Relaxed point defects in GeCrLiO4 (P4122)

Each is one defect in a periodic cell, named by the atoms that it adds and removes. Nearby atoms may have rearranged, and its site needn't be the most stable one. Unless it was free, the lattice is the bulk crystal's, which may come from another functional.

One O vacancy (Cr16Ge16Li16O63), relaxed in r2SCAN+U:
111
Lattice="5.7488 5.7488 -8.1188 5.7488 -5.7488 -8.1188 -5.7488 -5.7488 -8.1188" pbc="T T T"
O 5.727 -4.379 -22.377
O 4.351 -5.788 -20.342
O 4.356 -2.873 -20.26
Ge 4.345 -4.33 -19.298
Li 1.548 -8.62 -18.297
Cr 1.506 -5.744 -18.271
O 2.885 -4.371 -18.318
Li 1.585 -2.876 -18.274
Li 7.317 -2.891 -18.307
O 2.867 -7.135 -18.225
O 5.778 -4.361 -18.217
Ge 4.323 -7.158 -17.256
Ge 4.322 -1.41 -17.255
Ge 10.07 -1.417 -17.25
O 1.384 -5.724 -16.284
O 4.361 -2.855 -16.27
Cr 0.004 -9.997 -16.217
O 1.416 -8.648 -16.172
O 4.36 -5.711 -16.191
Li 2.875 -4.168 -16.247
Cr 5.742 -4.236 -16.238
O 1.381 -2.867 -16.2
O 7.12 -2.864 -16.19
Ge 1.426 -7.177 -15.22
Ge 1.405 -1.414 -15.227
Ge 7.164 -1.409 -15.224
O 2.891 -7.147 -14.255
O -0.034 -4.365 -14.256
O 5.706 -4.351 -14.251
O 8.612 -1.372 -14.251
O 5.68 1.404 -14.251
O -0.026 -7.129 -14.171
Cr 4.241 -5.736 -14.205
O 2.864 -4.367 -14.172
Li 4.154 -2.868 -14.205
O -0.039 -1.387 -14.169
O 2.859 -1.353 -14.248
O 5.691 -1.347 -14.171
Cr 4.226 0.011 -14.2
Cr 10.007 0.015 -14.207
O 8.606 1.385 -14.173
Ge 1.622 1.393 -13.302
Ge 1.413 -4.332 -13.191
Ge 7.163 -4.323 -13.198
Ge 7.16 1.428 -13.196
O 1.372 -8.654 -12.238
Li 2.851 -7.351 -12.19
Cr 0.015 -7.283 -12.188
O -1.379 -5.789 -12.232
O 4.362 -5.774 -12.223
O -1.386 -2.874 -12.15
O 1.377 -2.882 -12.217
O 7.116 -2.863 -12.232
Li 2.846 -1.562 -12.162
Li 8.625 -1.571 -12.188
Cr 0.004 -1.489 -12.18
Cr 5.733 -1.495 -12.18
O 4.35 -0.019 -12.227
O 4.363 2.863 -12.168
O 1.387 -5.788 -12.138
O 4.357 -2.868 -12.138
O 1.362 -0.051 -12.109
O 7.114 -0.024 -12.139
Ge -1.415 -4.331 -11.192
Ge 4.326 -4.322 -11.16
Ge 4.323 1.43 -11.157
O 0.026 -7.129 -10.19
Cr 1.499 -5.751 -10.155
Cr -4.256 -5.746 -10.157
O -2.88 -4.364 -10.227
O 2.873 -4.369 -10.187
Li 1.575 -2.871 -10.153
O 0.024 -1.385 -10.186
O 5.78 -1.379 -10.196
Cr 1.496 0.004 -10.161
O 2.88 1.384 -10.181
O -2.878 -7.121 -10.11
O 2.871 -7.133 -10.109
O 0.022 -4.368 -10.108
O 5.781 -4.359 -10.108
O 2.875 -1.381 -10.101
O 5.782 1.39 -10.108
Ge 4.328 -1.416 -9.132
Li -2.841 -4.152 -8.319
O -4.347 -5.704 -8.161
O 1.366 -5.709 -8.166
O -1.392 -2.869 -8.153
O 4.377 -2.866 -8.157
O 1.379 0.045 -8.158
O 4.369 2.877 -8.16
O -1.417 -5.689 -8.066
O 4.365 -5.714 -8.078
Cr -0.004 -4.24 -8.126
Li 2.878 -4.161 -8.12
O 1.372 -2.867 -8.076
O 4.367 0.038 -8.077
Cr 5.749 1.504 -8.12
Li 2.869 1.582 -8.121
Ge 1.429 -1.407 -7.111
Li 4.199 -2.887 -6.081
Li -1.431 -2.769 -6.131
O 2.877 -1.382 -6.134
Cr 4.248 0 -6.092
Li 4.166 2.882 -6.09
O -0.027 -1.368 -6.047
O 2.869 1.38 -6.047
O 1.371 -2.869 -4.104
Li 2.88 -1.576 -4.066
Cr -0.006 -1.494 -4.059
O 1.374 -0.029 -4.02
O 0.025 -1.381 -2.075
